Relaxed crystal structures

Tm2BeSi3 (Fmmm), relaxed in r2SCAN:
{"group": "Fmmm", "cell": {"a": 7.782, "b": 7.844, "c": 13.467}, "sites": [["Tm", "8f", 0.25, 0.25, 0.25], ["Tm", "8h", 0, 0.2462, 0], ["Be", "8i", 0, 0, 0.3336], ["Si", "8i", 0, 0, 0.1721], ["Si", "16n", 0.2391, 0, 0.4139]]}

Sc2TiSi3 (Cmcm), relaxed in r2SCAN:
{"group": "Cmcm", "cell": {"a": 11.49, "b": 9.691, "c": 3.646}, "sites": [["Ti", "4c", 0, 0.1381, 0.25], ["Sc", "8g", 0.3291, 0.1388, 0.25], ["Si", "4c", 0, 0.4166, 0.25], ["Si", "8g", 0.3448, 0.4175, 0.25]]}

CaSi3S2 (R-3m), relaxed in r2SCAN:
{"group": "R-3m", "cell": {"a": 3.976, "c": 57.832}, "sites": [["Ca", "6c", 0, 0, 0.0699], ["S", "6c", 0, 0, 0.3766], ["S", "6c", 0, 0, 0.2368], ["Si", "6c", 0, 0, 0.3396], ["Si", "6c", 0, 0, 0.1998], ["Si", "6c", 0, 0, 0.4796]]}

MgSi3S2 (R-3m), relaxed in r2SCAN:
{"group": "R-3m", "cell": {"a": 3.872, "c": 55.345}, "sites": [["Mg", "6c", 0, 0, 0.0692], ["S", "6c", 0, 0, 0.3789], ["S", "6c", 0, 0, 0.2406], ["Si", "6c", 0, 0, 0.3401], ["Si", "6c", 0, 0, 0.2018], ["Si", "6c", 0, 0, 0.4787]]}

Ca2Si3S (R-3m), relaxed in r2SCAN:
{"group": "R-3m", "cell": {"a": 3.874, "c": 61.467}, "sites": [["Ca", "6c", 0, 0, 0.2904], ["Ca", "6c", 0, 0, 0.4309], ["S", "6c", 0, 0, 0.0703], ["Si", "6c", 0, 0, 0.3412], ["Si", "6c", 0, 0, 0.2], ["Si", "6c", 0, 0, 0.481]]}

Ca2Si3S (R-3m), relaxed in r2SCAN:
{"group": "R-3m", "cell": {"a": 3.882, "c": 60.5}, "sites": [["Ca", "6c", 0, 0, 0.0412], ["Ca", "6c", 0, 0, 0.4298], ["S", "6c", 0, 0, 0.2645], ["Si", "6c", 0, 0, 0.3405], ["Si", "6c", 0, 0, 0.1328], ["Si", "6c", 0, 0, 0.4807]]}

Ca2Si3S (R-3m), relaxed in r2SCAN:
{"group": "R-3m", "cell": {"a": 3.88, "c": 122.561}, "sites": [["Ca", "6c", 0, 0, 0.3549], ["Ca", "6c", 0, 0, 0.2845], ["Ca", "6c", 0, 0, 0.4253], ["Ca", "6c", 0, 0, 0.2141], ["S", "6c", 0, 0, 0.0352], ["S", "6c", 0, 0, 0.1056], ["Si", "6c", 0, 0, 0.3294], ["Si", "6c", 0, 0, 0.3998], ["Si", "6c", 0, 0, 0.259], ["Si", "6c", 0, 0, 0.4705], ["Si", "6c", 0, 0, 0.1889], ["Si", "6c", 0, 0, 0.1698]]}

Li2Si3S (R3m), relaxed in r2SCAN:
{"group": "R3m", "cell": {"a": 3.9, "c": 48.868}, "sites": [["Si", "3a", 0, 0, 0], ["Si", "3a", 0, 0, 0.3508], ["Si", "3a", 0, 0, 0.399], ["Si", "3a", 0, 0, 0.7479], ["Si", "3a", 0, 0, 0.7962], ["Si", "3a", 0, 0, 0.1452], ["S", "3a", 0, 0, 0.1892], ["S", "3a", 0, 0, 0.589], ["Li", "3a", 0, 0, 0.5351], ["Li", "3a", 0, 0, 0.2387], ["Li", "3a", 0, 0, 0.9395], ["Li", "3a", 0, 0, 0.6385]]}

Ca2Si3S (P-3m1), relaxed in r2SCAN:
{"group": "P-3m1", "cell": {"a": 3.882, "c": 61.217}, "sites": [["Ca", "2d", "1/3", "2/3", 0.9569], ["Ca", "2d", "1/3", "2/3", 0.0978], ["Ca", "2d", "1/3", "2/3", 0.816], ["Ca", "2d", "1/3", "2/3", 0.2387], ["Ca", "2d", "1/3", "2/3", 0.6751], ["Ca", "2d", "1/3", "2/3", 0.3796], ["S", "2c", 0, 0, 0.0704], ["S", "2c", 0, 0, 0.2113], ["S", "2c", 0, 0, 0.3522], ["Si", "2d", "1/3", "2/3", 0.0079], ["Si", "2d", "1/3", "2/3", 0.867], ["Si", "2d", "1/3", "2/3", 0.1488], ["Si", "2d", "1/3", "2/3", 0.7261], ["Si", "2d", "1/3", "2/3", 0.2897], ["Si", "2d", "1/3", "2/3", 0.5846], ["Si", "2d", "1/3", "2/3", 0.4299], ["Si", "2d", "1/3", "2/3", 0.4682], ["Si", "2c", 0, 0, 0.4807]]}
